Relaxed structures: Fm-3m PbF2(110) on F-43m AlSb(110)

1 cell of PbF2(110) on 1 of AlSb(110), with [1-10] along [1-10]; the film is strained by +4.6% and +4.6% in the plane and −4.8% along its normal. The learned potential PET-MAD placed the film on the substrate, for up to three pairs of terminations. DFT then relaxed up to 6 Å on each side of the interface, with the rest of the substrate held and the rest of the film rigid, and the same atoms of each slab alone.

The interface (11 Al, 18 F, 9 Pb and 11 Sb atoms), relaxed in r2SCAN+rVV10:
49
Lattice="4.3594 0 0 0 6.1652 0 0 0 53.76" pbc="T T F"
Sb 2.175 1.735 6.886
Al 4.353 0.486 7.696
Al 2.182 3.056 9.214
Sb 0.002 4.606 9.352
Al 4.359 0.02 11.512
Sb 2.181 1.57 11.466
Al 2.18 3.083 13.669
Sb 0 4.624 13.669
Al 0 0 15.849
Sb 2.18 1.541 15.849
Al 2.18 3.083 18.028
Sb 0 4.624 18.028
Al 0 0 20.208
Sb 2.18 1.541 20.208
Al 2.18 3.083 22.388
Sb 0 4.624 22.388
Al 4.356 0 24.564
Sb 2.176 1.539 24.567
Sb 4.353 4.609 26.741
Al 2.173 3.071 26.754
Al 4.349 0.109 28.808
Sb 2.169 1.633 28.988
F 4.349 5.447 30.336
Pb 4.341 3.065 31.149
F 2.163 3.691 32.103
F 4.337 1.53 32.929
Pb 2.158 5.916 32.976
F 4.339 4.841 33.217
Pb 4.33 2.959 34.94
F 2.158 4.609 34.922
F 2.157 1.507 34.958
F 4.333 1.432 36.94
F 4.334 4.606 36.943
Pb 2.156 6.1 36.943
F 2.154 1.523 38.927
Pb 4.335 3.017 38.927
F 2.154 4.514 38.925
F 4.333 1.432 40.909
F 4.334 4.606 40.912
Pb 2.156 6.1 40.912
F 2.151 1.528 42.889
Pb 4.34 3.015 42.867
F 2.155 4.493 42.884
F 4.32 1.525 44.974
F 4.312 4.514 44.972
Pb 2.127 6.092 45.02
F 2.226 1.596 46.74
F 2.203 4.403 46.724
Pb 4.116 3.011 46.789

The strained slab of Fm-3m PbF2(110) alone (18 F and 9 Pb atoms), relaxed in r2SCAN+rVV10:
27
Lattice="4.3594 0 0 0 6.1652 0 0 0 28.8" pbc="T T F"
F 2.046 1.462 6.597
Pb 0.19 2.934 6.608
F 2.127 4.263 6.727
F 4.339 1.493 8.409
F 0.005 4.511 8.395
Pb 2.175 6.013 8.364
F 2.137 1.49 10.487
Pb 4.335 2.972 10.507
F 2.145 4.439 10.477
F 4.322 1.397 12.443
F 4.323 4.571 12.446
Pb 2.144 6.065 12.446
F 2.143 1.488 14.43
Pb 4.324 2.982 14.43
F 2.143 4.479 14.428
F 4.322 1.397 16.412
F 4.323 4.571 16.415
Pb 2.144 6.065 16.415
F 2.14 1.493 18.392
Pb 4.329 2.98 18.369
F 2.144 4.458 18.387
F 4.309 1.49 20.477
F 4.301 4.479 20.475
Pb 2.116 6.057 20.522
F 2.215 1.56 22.243
F 2.192 4.368 22.227
Pb 4.105 2.976 22.292
